Relaxed structures: Ir(111) on YOF(0001) (rhombohedral oxyfluoride structure)

The metal film is strained to fit the substrate, and the learned potential PET-MAD placed it. DFT then relaxed the substrate's upper half and the film's two nearest planes, with the rest of the film rigid.

The substrate's slab alone (28 F, 28 O and 28 Y atoms), relaxed in r2SCAN+rVV10:
84
Lattice="-1.893 9.8363 0 -7.572 -6.5575 0 0 0 31.2907" pbc="T T F"
F -5.68 -3.28 5.5
F -7.573 -0.001 5.5
F -3.787 -0.001 5.5
F -0.001 -0.001 5.5
F -5.68 3.277 5.5
F -1.894 3.277 5.5
F -3.787 6.556 5.5
Y -7.572 -2.187 6.562
Y -3.787 -2.187 6.562
Y -5.679 1.092 6.562
Y -1.893 1.092 6.562
Y -7.572 4.37 6.562
Y -3.787 4.37 6.562
Y -1.893 7.649 6.562
O -7.573 -4.373 7.127
O -5.68 -1.094 7.127
O -1.894 -1.094 7.127
O -7.573 2.185 7.127
O -3.787 2.185 7.127
O -5.68 5.463 7.127
O -1.894 5.463 7.127
O -7.572 -2.187 8.813
O -3.786 -2.187 8.813
O -5.679 1.092 8.813
O -1.893 1.092 8.813
O -7.572 4.371 8.813
O -3.786 4.371 8.813
O -1.893 7.65 8.813
Y -7.572 -4.372 9.375
Y -5.679 -1.094 9.375
Y -1.893 -1.094 9.375
Y -7.572 2.185 9.375
Y -3.786 2.185 9.375
Y -5.679 5.464 9.375
Y -1.893 5.464 9.375
F -5.679 -3.279 10.426
F -7.572 0 10.426
F -3.786 0 10.426
F 0 0 10.426
F -5.679 3.279 10.426
F -1.893 3.279 10.426
F -3.786 6.557 10.426
F -7.572 -4.372 11.783
F -5.679 -1.093 11.783
F -1.893 -1.093 11.783
F -7.572 2.186 11.783
F -3.786 2.186 11.783
F -5.679 5.465 11.783
F -1.893 5.465 11.783
Y -5.679 -3.28 12.832
Y -7.572 -0.001 12.832
Y -3.786 -0.001 12.832
Y 0 -0.001 12.832
Y -5.679 3.278 12.832
Y -1.893 3.278 12.832
Y -3.786 6.557 12.832
O -7.572 -2.187 13.394
O -3.787 -2.187 13.394
O -5.68 1.092 13.394
O -1.893 1.092 13.394
O -7.572 4.371 13.394
O -3.787 4.371 13.394
O -1.893 7.65 13.394
O -5.68 -3.28 15.077
O -7.573 -0.001 15.077
O -3.787 -0.001 15.077
O -0.001 -0.001 15.077
O -5.68 3.278 15.077
O -1.894 3.278 15.077
O -3.787 6.556 15.077
Y -7.573 -2.187 15.643
Y -3.787 -2.187 15.643
Y -5.68 1.092 15.643
Y -1.894 1.092 15.643
Y -7.573 4.371 15.643
Y -3.787 4.371 15.643
Y -1.894 7.649 15.643
F -7.573 -4.373 16.704
F -5.68 -1.094 16.704
F -1.894 -1.094 16.704
F -7.573 2.185 16.704
F -3.787 2.185 16.704
F -5.68 5.464 16.704
F -1.894 5.464 16.704

The strained film alone (52 Ir atoms), relaxed in r2SCAN+rVV10:
52
Lattice="-1.893 9.8363 0 -7.572 -6.5575 0 0 0 31.2907" pbc="T T F"
Ir -6.262 -4.629 19.073
Ir -4.66 -2.359 19.073
Ir -7.426 -2.107 19.073
Ir -3.058 -0.089 19.073
Ir -5.825 0.163 19.073
Ir -8.591 0.415 19.073
Ir -1.456 2.181 19.073
Ir -4.223 2.433 19.073
Ir -6.99 2.685 19.073
Ir -2.621 4.703 19.073
Ir -5.388 4.955 19.073
Ir -3.786 7.225 19.073
Ir -2.184 9.495 19.073
Ir -4.808 -3.956 21.217
Ir -7.575 -3.703 21.217
Ir -3.206 -1.686 21.217
Ir -5.973 -1.433 21.217
Ir -1.604 0.584 21.217
Ir -4.371 0.836 21.217
Ir -7.138 1.089 21.217
Ir -2.769 3.106 21.217
Ir -5.536 3.359 21.217
Ir -8.303 3.611 21.217
Ir -1.168 5.376 21.217
Ir -3.934 5.629 21.217
Ir -2.333 7.898 21.217
Ir -7.723 -5.3 23.375
Ir -6.121 -3.03 23.375
Ir -1.753 -1.012 23.375
Ir -4.519 -0.76 23.375
Ir -7.286 -0.508 23.375
Ir -2.918 1.51 23.375
Ir -5.684 1.762 23.375
Ir -8.451 2.014 23.375
Ir -1.316 3.78 23.375
Ir -4.082 4.032 23.375
Ir -6.849 4.284 23.375
Ir -2.481 6.302 23.375
Ir -5.247 6.554 23.375
Ir -6.267 -4.627 25.589
Ir -4.665 -2.358 25.589
Ir -7.432 -2.105 25.589
Ir -3.063 -0.088 25.589
Ir -5.83 0.165 25.589
Ir -8.597 0.417 25.589
Ir -1.461 2.182 25.589
Ir -4.228 2.434 25.589
Ir -6.995 2.687 25.589
Ir -2.626 4.704 25.589
Ir -5.393 4.957 25.589
Ir -3.791 7.227 25.589
Ir -2.189 9.496 25.589
